Relaxed structures from a DFT study of these cases:
- octylphosphonic acid adsorbed on bare Ru(0001)
- the reaction OctPO3H2 → C8H18O3P* + H* (by O-H scission; OctPO3H2 = octylphosphonic acid) on bare Ru(0001)
- the reaction OctPO3H2 → C8H18O3P* + H* (by C-H scission; OctPO3H2 = octylphosphonic acid) on bare Ru(0001)

They can include metastable forms and reference structures, such as a clean host or a free molecule. Learned potentials proposed many of the starting structures, and made any amorphous part.

A slab (C8H19O3PRu100), relaxed in r2SCAN+rVV10 with the first 50 atoms held:
131
Lattice="13.485 0 0 -6.7425 11.6784 0 0 0 30" pbc="T T F"
Ru 0 1.557 6
Ru 2.697 1.557 6
Ru 5.394 1.557 6
Ru 8.091 1.557 6
Ru 10.788 1.557 6
Ru -1.348 3.893 6
Ru 1.348 3.893 6
Ru 4.045 3.893 6
Ru 6.742 3.893 6
Ru 9.44 3.893 6
Ru -2.697 6.228 6
Ru 0 6.228 6
Ru 2.697 6.228 6
Ru 5.394 6.228 6
Ru 8.091 6.228 6
Ru -4.045 8.564 6
Ru -1.348 8.564 6
Ru 1.348 8.564 6
Ru 4.045 8.564 6
Ru 6.742 8.564 6
Ru -5.394 10.9 6
Ru -2.697 10.9 6
Ru 0 10.9 6
Ru 2.697 10.9 6
Ru 5.394 10.9 6
Ru 1.348 0.779 8.126
Ru 4.045 0.779 8.126
Ru 6.742 0.779 8.126
Ru 9.44 0.779 8.126
Ru 12.136 0.779 8.126
Ru 0 3.114 8.126
Ru 2.697 3.114 8.126
Ru 5.394 3.114 8.126
Ru 8.091 3.114 8.126
Ru 10.788 3.114 8.126
Ru -1.348 5.45 8.126
Ru 1.348 5.45 8.126
Ru 4.045 5.45 8.126
Ru 6.742 5.45 8.126
Ru 9.44 5.45 8.126
Ru -2.697 7.786 8.126
Ru 0 7.786 8.126
Ru 2.697 7.786 8.126
Ru 5.394 7.786 8.126
Ru 8.091 7.786 8.126
Ru -4.045 10.121 8.126
Ru -1.348 10.121 8.126
Ru 1.348 10.121 8.126
Ru 4.045 10.121 8.126
Ru 6.742 10.121 8.126
Ru 2.69 1.552 10.246
Ru 5.402 1.56 10.249
Ru -2.697 6.226 10.247
Ru 0 6.229 10.244
Ru 5.392 6.229 10.248
Ru 8.09 6.226 10.245
Ru -5.399 10.906 10.241
Ru -2.697 10.895 10.247
Ru 0.005 10.901 10.244
Ru 2.694 10.9 10.245
Ru 0.005 1.558 10.267
Ru 8.09 1.554 10.257
Ru 10.784 1.556 10.259
Ru -1.351 3.898 10.251
Ru 1.35 3.893 10.258
Ru 4.046 3.897 10.257
Ru 6.738 3.895 10.251
Ru 9.439 3.893 10.259
Ru 2.697 6.229 10.254
Ru -4.047 8.566 10.261
Ru -1.347 8.567 10.257
Ru 1.348 8.566 10.251
Ru 4.043 8.566 10.252
Ru 6.741 8.564 10.255
Ru 5.394 10.895 10.256
Ru 12.115 0.748 12.316
Ru 4.068 0.777 12.286
Ru 6.758 0.774 12.304
Ru 9.423 0.777 12.3
Ru 2.724 3.134 12.293
Ru 5.405 3.13 12.295
Ru 8.093 3.117 12.307
Ru 10.742 3.139 12.289
Ru -0.018 3.157 12.319
Ru -1.365 5.478 12.293
Ru 1.361 5.479 12.292
Ru 4.046 5.461 12.303
Ru 6.742 5.456 12.299
Ru 9.434 5.452 12.3
Ru -2.7 7.774 12.323
Ru 0.01 7.779 12.302
Ru 2.695 7.787 12.303
Ru 5.393 7.79 12.302
Ru 8.079 7.777 12.302
Ru -4.061 10.098 12.31
Ru -1.327 10.11 12.313
Ru 1.354 10.115 12.305
Ru 4.03 10.104 12.298
Ru 6.742 10.076 12.291
Ru 1.373 0.785 12.364
H -2.701 9.343 13.392
H 4.202 0.551 14.281
H 2.76 2.775 14.487
O -0.172 3.167 14.475
O 12.298 0.761 14.619
C 1.491 0.983 14.551
H 6.637 0.777 14.703
H 5.173 2.841 14.742
H 11.433 1.014 14.982
P 0.014 1.773 15.011
H 7.687 2.984 14.959
H -5.23 11.659 14.994
C 2.634 1.853 15.102
H 9.161 0.995 15.229
C 3.96 1.135 15.209
H 10.284 3.201 15.391
C 5.115 2.061 15.527
C 6.454 1.359 15.631
C 7.602 2.327 15.843
H 3.886 0.331 15.952
C 8.935 1.645 16.093
H 2.398 2.244 16.104
C 10.053 2.653 16.313
H 6.428 0.611 16.433
H 4.904 2.605 16.457
O -0.125 1.859 16.604
H 10.962 2.175 16.683
H 7.373 2.993 16.685
H -0.254 2.771 16.892
H 8.849 0.979 16.959
H 9.763 3.396 17.061
